Relaxed structures from a DFT study of an interstitial O2 molecule in amorphous In-Ga-Zn oxide (In:Ga:Zn = 1:1:2)

They can include metastable forms and reference structures, such as a clean host or a free molecule. Learned potentials proposed many of the starting structures, and made any amorphous part.

A periodic cell (Ga18In18O92Zn36, charge -2), relaxed in HSE06:
164
Lattice="12.8108 0 0 0 12.8108 0 0 0 12.8108" pbc="T T T"
O 10.64 0.361 0.231
Zn 0.182 4.349 0.231
Ga 9.084 12.205 0.227
O 6.765 5.149 0.278
O 11.874 5.928 0.401
O 3.911 9.145 0.54
Ga 3.203 3.214 0.584
Zn 7.229 7.051 0.569
O 2.402 1.605 0.716
O 8.743 10.438 0.678
In 4.291 11.356 0.679
O 2.002 4.603 0.77
Zn 1.998 8.533 0.783
O 4.996 0.493 0.986
Ga 6.722 0.866 0.954
O 11.999 2.746 1.061
O 4.42 5.851 1.337
Ga 11.484 9.815 1.466
O 0.559 12.468 1.462
O 7.11 2.593 1.586
Ga 10.408 3.505 1.638
O 10.63 8.238 1.927
O 8.007 12.754 1.949
In 11.608 0.646 2.038
In 5.855 4.397 2.024
Zn 5.158 8.654 2.03
Ga 2.719 5.749 2.057
O 0.477 9.434 2.087
O 4.237 3.1 2.17
Zn 11.407 6.445 2.244
O 7.083 7.938 2.218
O 5.681 10.581 2.248
Zn 3.523 1.008 2.284
O 2.133 7.434 2.301
Zn 7.578 10.795 2.276
O 9.97 5.107 2.38
O 3.207 11.793 2.44
O 11.112 11.311 2.479
O 9.978 2.135 2.792
Zn 8.987 8.443 2.821
In 1.269 11.199 2.943
In 8.032 1.67 3.375
O 0.06 6.33 3.51
O 2.497 4.853 3.646
O 6.85 5.202 3.564
Ga 0.788 8.125 3.558
Zn 4.684 11.291 3.641
O 4.82 8.109 3.845
O 8.518 10.047 3.83
O 12.107 0.856 4.001
Zn 10.041 11.388 4.031
Zn 3.569 3.341 4.056
O 3.042 1.487 4.172
Zn 9.215 4.885 4.151
In 6.643 7.213 4.304
O 6.334 0.703 4.371
O 8.825 7.074 4.368
O 2.092 9.325 4.364
Ga 0.921 5.058 4.558
O 9.112 0.281 4.676
O 1.368 11.992 4.784
Zn 10.613 1.566 4.877
O 8.265 3.223 4.926
O 12.304 8.443 4.899
In 1.053 1.254 4.995
Ga 3.47 8.298 5.029
O 0.515 3.322 5.067
O 10.784 4.955 5.244
Zn 4.561 0.82 5.288
Zn 6.633 4.182 5.277
O 4.331 11.614 5.414
O 4.78 3.651 5.546
O 9.383 7.716 5.54
Ga 7.552 0.049 5.654
O 2.979 6.7 5.652
O 10.341 10.569 5.732
Ga 8.584 9.69 5.794
O 6.851 8.741 5.875
In 11.406 6.772 5.965
Zn 4.409 5.553 6.092
O 6.301 5.993 6.09
Ga 11.807 9.641 6.216
In 2.368 10.861 6.159
O 0.506 5.696 6.284
O 7.423 11.201 6.308
Zn 5.577 10.337 6.363
In 11.982 3.872 6.639
O 3.794 9.31 6.612
O 10.618 2.179 6.713
Zn 8.692 2.644 6.858
O 0.776 0.996 7.012
O 7.37 1.229 7.029
O 0.463 10.367 7.012
O 4.158 1.232 7.146
Zn 1.992 6.337 7.313
Zn 6.941 7.391 7.288
O 11.316 8.288 7.425
Zn 4.194 3.174 7.494
O 8.858 9.602 7.732
O 3.555 4.97 7.808
O 11.138 5.464 7.861
Zn 2.386 0.915 8.022
Zn 11.887 1.296 8.06
O 8.094 3.965 8.15
O 5.499 11.197 8.219
O 2.366 11.693 8.302
In 5.87 0.701 8.366
Zn 9.348 5.346 8.453
Zn 3.922 8.683 8.474
O 12.593 3.175 8.576
O 8.472 7.065 8.591
Ga 9.897 8.363 8.568
Ga 0.511 11.319 8.561
O 2.353 7.562 8.722
O 5.574 7.638 8.717
In 7.477 10.689 8.703
O 5.449 2.763 9
O 11.945 12.431 8.991
Zn 4.472 5.99 9.141
Ga 6.86 3.8 9.505
Zn 3.976 11.485 9.462
O 7.489 12.595 9.495
O 2.553 2.033 9.563
In 12.11 4.937 9.676
O 4.799 0.296 10.211
Zn 0.861 2.416 10.15
O 6.173 5.394 10.166
O 0.345 10.417 10.195
O 0.145 6.66 10.346
In 7.148 7.371 10.251
O 10.523 8.563 10.257
O 3.78 9.648 10.262
Zn 8.964 0.539 10.399
O 10.46 1.667 10.388
O 10.094 5.107 10.363
O 7.618 9.411 10.357
Zn 4.185 2.178 10.537
Ga 1.905 7.101 10.455
Zn 9.599 3.29 10.707
O 3.396 6.133 10.808
O 7.696 2.91 10.852
Zn 12.339 8.6 10.975
Zn 2.031 10.21 11.124
O 9.648 11.594 11.139
In 11.714 11.833 11.086
Zn 6.33 12.29 11.122
O 12.675 3.601 11.269
O 0.263 0.633 11.492
Ga 4.89 9.17 11.703
In 9.296 9.499 11.686
O 1.485 8.422 11.755
O 5.803 7.593 11.909
Zn 11.588 1.941 12.036
O 4.374 3.441 12.011
In 4.897 5.535 12.054
O 8.64 7.326 12.061
O 5.685 10.774 12.051
O 7.662 0.41 12.226
O 2.583 11.652 12.248
In 10.088 5.887 12.297
O 11.508 9.939 12.426
Zn 7.676 3.489 12.668
Ga 1.489 0.209 12.799
O 9.6 3.833 12.776

A periodic cell (Ga18In18O90Zn36), relaxed in r2SCAN:
162
Lattice="12.8108 0 0 0 12.8108 0 0 0 12.8108" pbc="T T T"
Ga 1.481 0.222 0.062
O 10.675 0.291 0.137
O 6.861 5.153 0.271
Ga 9.068 12.161 0.258
Zn 0.274 4.259 0.379
O 11.958 5.876 0.351
Ga 3.27 3.219 0.563
Zn 7.367 7.058 0.602
O 3.931 9.078 0.572
O 2.447 1.625 0.707
O 8.775 10.375 0.675
In 4.314 11.296 0.744
O 2.098 4.638 0.761
Zn 2 8.541 0.813
O 5.019 0.463 0.993
Ga 6.749 0.849 1.022
O 12.066 2.693 1.092
O 4.511 5.955 1.398
Ga 11.486 9.797 1.451
O 7.169 2.596 1.584
Ga 10.477 3.496 1.63
O 0.573 12.563 1.578
O 10.693 8.194 1.926
In 5.94 4.403 2.009
O 8.02 12.66 1.971
In 11.536 0.638 2.059
O 4.303 3.132 2.149
Ga 2.795 5.77 2.065
Zn 5.196 8.528 2.058
O 0.497 9.479 2.077
Zn 11.481 6.421 2.156
Zn 3.573 0.994 2.264
O 1.958 7.36 2.304
O 7.224 7.91 2.281
O 5.707 10.48 2.3
Zn 7.62 10.624 2.26
O 11.056 11.303 2.416
O 9.928 2.015 2.525
O 3.248 11.784 2.506
O 10.241 4.985 2.621
In 1.296 11.223 2.995
Zn 9.197 8.288 3.085
In 8.123 1.665 3.39
O 2.518 4.872 3.647
O 6.978 5.187 3.569
Ga 0.739 8.18 3.568
Zn 4.761 11.268 3.683
O 12.686 6.351 3.767
O 4.888 7.992 3.892
O 8.569 9.973 3.885
Zn 3.621 3.36 4.006
Zn 10.046 11.334 3.986
O 11.995 0.699 4.086
O 3.032 1.523 4.103
Zn 9.001 4.962 4.066
O 6.301 0.781 4.328
In 6.832 7.213 4.338
O 2.088 9.306 4.395
O 9.234 6.9 4.541
Ga 0.98 5.071 4.6
O 9.07 0.223 4.726
O 0.265 3.371 4.714
In 1.028 1.317 4.825
O 12.153 8.594 4.763
O 1.331 12.023 4.863
O 8.332 3.269 4.954
Ga 3.499 8.267 5.023
Zn 4.516 0.856 5.263
Zn 6.623 4.125 5.279
Zn 10.716 1.018 5.368
O 4.303 11.659 5.424
O 4.773 3.678 5.526
In 11.238 6.732 5.515
Ga 7.452 0.134 5.654
O 2.903 6.692 5.651
O 10.319 10.645 5.778
O 7.057 8.684 5.888
Ga 8.521 9.919 5.865
Zn 4.402 5.593 6.061
O 6.322 5.963 6.091
Ga 11.751 9.614 6.239
In 2.353 10.837 6.176
O 7.289 11.274 6.305
O 0.509 5.507 6.385
Zn 5.512 10.412 6.433
O 10.607 5.017 6.565
O 3.846 9.3 6.604
In 12.281 3.539 6.672
O 0.766 1.61 6.849
O 10.591 2.053 6.925
Zn 8.717 2.69 6.855
O 7.315 1.327 7.019
O 4.119 1.27 7.122
O 0.412 10.291 7.076
O 11.086 8.1 7.174
Zn 1.963 6.329 7.349
Zn 6.925 7.365 7.306
Zn 4.163 3.2 7.486
O 3.569 5 7.798
O 8.848 9.711 7.777
Zn 2.264 1.061 7.894
Zn 9.518 5.392 8.083
O 2.294 11.82 8.234
O 5.452 11.196 8.285
In 5.817 0.723 8.367
O 8.351 3.852 8.397
O 8.528 7.006 8.517
Ga 9.861 8.378 8.519
Zn 3.972 8.702 8.494
Zn 11.456 1.42 8.587
Ga 0.491 11.312 8.598
O 12.449 3.225 8.732
O 2.38 7.612 8.693
O 5.607 7.639 8.732
In 7.444 10.726 8.848
O 5.451 2.797 8.988
O 11.979 12.474 9.045
Zn 4.506 5.983 9.134
O 2.532 2.126 9.48
Zn 3.883 11.532 9.463
O 7.411 12.67 9.54
Ga 6.873 3.77 9.556
In 12.395 4.872 9.914
O 10.313 5.166 10.085
O 4.704 0.334 10.226
Zn 9.54 3.388 10.176
O 6.209 5.383 10.165
O 10.578 8.585 10.173
O 0.366 10.439 10.233
O 10.424 1.707 10.33
Zn 0.922 2.188 10.344
O 0.207 6.729 10.256
In 7.209 7.311 10.252
O 3.773 9.664 10.28
Ga 1.983 7.189 10.449
O 7.632 9.35 10.38
Zn 8.834 0.639 10.55
Zn 4.145 2.234 10.508
O 3.459 6.199 10.809
O 7.772 2.865 10.876
Zn 12.367 8.645 10.96
O 9.584 11.592 11.094
Zn 2.045 10.24 11.184
In 11.67 11.844 11.151
Zn 6.216 12.367 11.18
O 0 3.498 11.408
O 0.272 0.647 11.532
Ga 4.92 9.154 11.713
In 9.332 9.48 11.662
O 1.479 8.439 11.775
O 5.882 7.599 11.946
O 4.419 3.479 11.978
O 8.717 7.276 12.002
Zn 11.488 1.998 12.064
In 4.955 5.578 12.082
In 10.213 5.864 12.107
O 5.695 10.772 12.068
O 7.65 0.399 12.257
O 11.505 9.919 12.407
O 2.562 11.635 12.357
Zn 7.831 3.48 12.679
O 9.736 3.89 12.741
